Relaxed structures from a DFT study of Si substituting for Mo at the coincidence interface of tetragonal MoSi2(110) with Ta-terminated WC-type TaN(0001)

They can include metastable forms and reference structures, such as a clean host or a free molecule. Learned potentials proposed many of the starting structures, and made any amorphous part.

A slab (Mo23N27Si49Ta36), relaxed in r2SCAN with the first 30 atoms held:
135
Lattice="9.0347 0 0 4.4959 7.8367 0 0 0 35.28" pbc="T T F"
N 6.079 0.051 13.647
N 7.564 2.652 13.641
N 10.568 2.676 13.634
N 3.025 5.264 13.631
N 9.002 5.301 13.569
N 3.051 0.059 13.673
N 9.061 0.054 13.688
N 4.552 2.669 13.652
N 6.036 5.262 13.674
Ta 7.537 4.374 15.035
Ta 10.449 4.485 14.988
Ta 9.072 7.039 15.046
Ta 9.118 1.787 15.095
Ta 3.07 1.867 15.096
Ta 4.491 4.326 15.123
Ta 12.073 6.965 15.097
Ta 6.097 1.79 15.19
Ta 6.049 6.993 15.201
Si 8.618 5.545 17.257
Si 1.763 1.58 17.391
Si 4.114 2.877 17.381
Si 8.509 3.006 17.367
Si 4.082 5.661 17.393
Si 10.723 6.897 17.359
Mo 4.014 0.326 17.503
Mo 8.524 0.362 17.492
Mo 10.94 4.186 17.479
Mo 6.291 4.3 17.481
Si 6.278 1.62 17.712
Si 6.337 6.859 17.71
Ta 3.038 1.795 6.507
Ta 6.049 1.796 6.507
Ta 9.061 1.794 6.506
Ta 4.537 4.408 6.508
Ta 7.546 4.408 6.503
Ta 10.56 4.407 6.5
Ta 6.034 7.02 6.509
Ta 9.046 7.021 6.503
Ta 12.059 7.021 6.506
N 0.031 0.053 7.975
N 3.039 0.054 7.974
N 6.055 0.055 7.972
N 1.529 2.664 7.97
N 4.541 2.666 7.975
N 7.552 2.664 7.971
N 3.03 5.279 7.97
N 6.037 5.28 7.973
N 9.05 5.279 7.965
Ta 10.559 4.407 9.349
Ta 3.037 1.795 9.363
Ta 6.049 1.794 9.364
Ta 9.06 1.794 9.361
Ta 4.536 4.407 9.363
Ta 7.545 4.407 9.353
Ta 6.033 7.02 9.369
Ta 9.045 7.021 9.354
Ta 12.058 7.02 9.361
N 0.035 0.051 10.811
N 3.035 0.054 10.807
N 6.056 0.059 10.803
N 1.53 2.661 10.796
N 4.545 2.663 10.812
N 7.548 2.659 10.802
N 3.031 5.279 10.796
N 6.034 5.284 10.807
N 9.047 5.28 10.782
Ta 3.037 1.793 12.238
Ta 6.056 1.792 12.248
Ta 9.066 1.792 12.231
Ta 4.535 4.407 12.24
Ta 7.538 4.409 12.209
Ta 10.551 4.409 12.199
Ta 9.04 7.026 12.212
Ta 12.061 7.015 12.232
Ta 6.034 7.02 12.259
Si 0.65 0.996 19.718
Mo 2.922 2.29 19.736
Mo 7.445 2.317 19.739
Si 5.177 3.618 19.718
Si 9.712 3.611 19.675
Si 2.912 4.905 19.699
Si 7.435 4.914 19.711
Mo 9.692 6.209 19.714
Si 11.935 7.525 19.723
Si 5.149 0.976 19.788
Mo 5.154 6.219 19.753
Si 7.446 7.534 19.79
Mo 4.055 0.337 22.015
Mo 8.564 0.345 21.995
Si 1.799 1.662 21.976
Si 6.325 1.661 22.007
Si 4.03 2.953 21.977
Si 8.559 2.956 22.004
Mo 6.305 4.265 21.994
Mo 10.817 4.265 21.995
Si 4.042 5.573 22.01
Si 8.574 5.57 21.991
Si 6.276 6.864 22.01
Si 10.796 6.86 21.986
Si 0.64 0.987 24.233
Mo 2.917 2.304 24.248
Si 5.193 3.623 24.233
Si 5.175 0.991 24.271
Mo 7.435 2.306 24.263
Si 9.698 3.62 24.263
Si 2.897 4.914 24.263
Si 7.417 4.911 24.265
Mo 5.163 6.222 24.265
Mo 9.682 6.223 24.281
Si 7.428 7.529 24.272
Si 11.946 7.535 24.266
Si 1.774 1.646 26.429
Si 4.057 2.968 26.429
Mo 4.035 0.373 26.543
Mo 8.586 0.357 26.505
Mo 10.831 4.239 26.542
Mo 6.281 4.255 26.505
Si 8.564 5.577 26.542
Si 10.798 6.871 26.543
Si 6.325 1.656 26.558
Si 8.542 2.958 26.557
Si 4.046 5.587 26.557
Si 6.28 6.862 26.559
Si 2.915 2.309 28.554
Mo 7.433 2.307 28.695
Mo 5.163 6.224 28.695
Mo 9.681 6.225 28.669
Si 0.574 0.95 28.808
Si 5.257 3.663 28.807
Si 7.395 4.901 28.817
Si 11.967 7.549 28.817
Si 5.238 0.894 28.854
Si 9.628 3.72 28.852
Si 11.881 5.024 28.852
Si 7.481 7.426 28.855
